Relaxed point defects in CsRbCuAs (Pmn21)

Each is one defect in a periodic cell, named by the atoms that it adds and removes. Nearby atoms may have rearranged, and its site needn't be the most stable one. Unless it was free, the lattice is the bulk crystal's, which may come from another functional.

One Cu vacancy (As16Cs16Cu15Rb16), relaxed in r2SCAN:
63
Lattice="10.8504 -8.5428 0 -10.8504 -8.5428 0 0 25.6283 -12.4872" pbc="T T T"
As -5.425 16.289 -11.696
As 5.425 16.289 -11.696
Rb -1.803 7.503 -11.126
Rb 1.803 7.503 -11.126
Cu -5.475 9.908 -10.994
Cu 5.475 9.908 -10.994
Rb -1.85 15.997 -10.986
Rb 1.85 15.997 -10.986
Cs -1.904 20.226 -10.959
Cs 1.904 20.226 -10.959
Cu -5.456 14.168 -10.824
Cu 5.456 14.168 -10.824
Cs -1.789 11.834 -10.373
Cs 1.789 11.834 -10.373
As -5.413 11.993 -10.085
As 5.413 11.993 -10.085
As 0 0.955 -8.767
As 0 9.225 -8.432
Rb -3.695 9.348 -8.145
Rb 3.695 9.348 -8.145
Cu 0 7.047 -7.887
Rb -7.383 9.738 -7.859
Rb 7.383 9.738 -7.859
Cu 0 15.979 -7.804
Cu 0 2.977 -7.735
Cs -3.466 5.342 -7.683
Cs 3.466 5.342 -7.683
Cs -7.258 5.543 -7.693
Cs 7.258 5.543 -7.693
As 0 13.829 -7.147
As 0 5.037 -6.783
As -5.438 -0.786 -5.47
As 5.438 -0.786 -5.47
Cs -8.993 2.877 -5.114
Cs 8.993 2.877 -5.114
Cu -5.411 1.366 -4.757
Cu 5.411 1.366 -4.757
Rb -1.837 7.377 -4.84
Rb 1.837 7.377 -4.84
Rb -1.846 -1.231 -4.687
Rb 1.846 -1.231 -4.687
Cu -5.453 -2.911 -4.606
Cu 5.453 -2.911 -4.606
Cs -1.895 3.06 -4.489
Cs 1.895 3.06 -4.489
As -5.481 3.463 -3.873
As 5.481 3.463 -3.873
As 0 -7.753 -2.468
As 0 0.861 -2.218
Rb -3.534 -7.464 -1.818
Rb 3.534 -7.464 -1.818
Cu 0 -5.598 -1.68
Cu 0 -9.867 -1.586
Cu 0 -1.318 -1.609
Rb -7.264 -7.321 -1.543
Rb 7.264 -7.321 -1.543
Cs -3.529 -3.102 -1.524
Cs 3.529 -3.102 -1.524
Cs -7.317 -3.188 -1.362
Cs 7.317 -3.188 -1.362
Cu 0 -14.111 -1.314
As 0 -3.456 -0.849
As 0 -11.937 -0.58
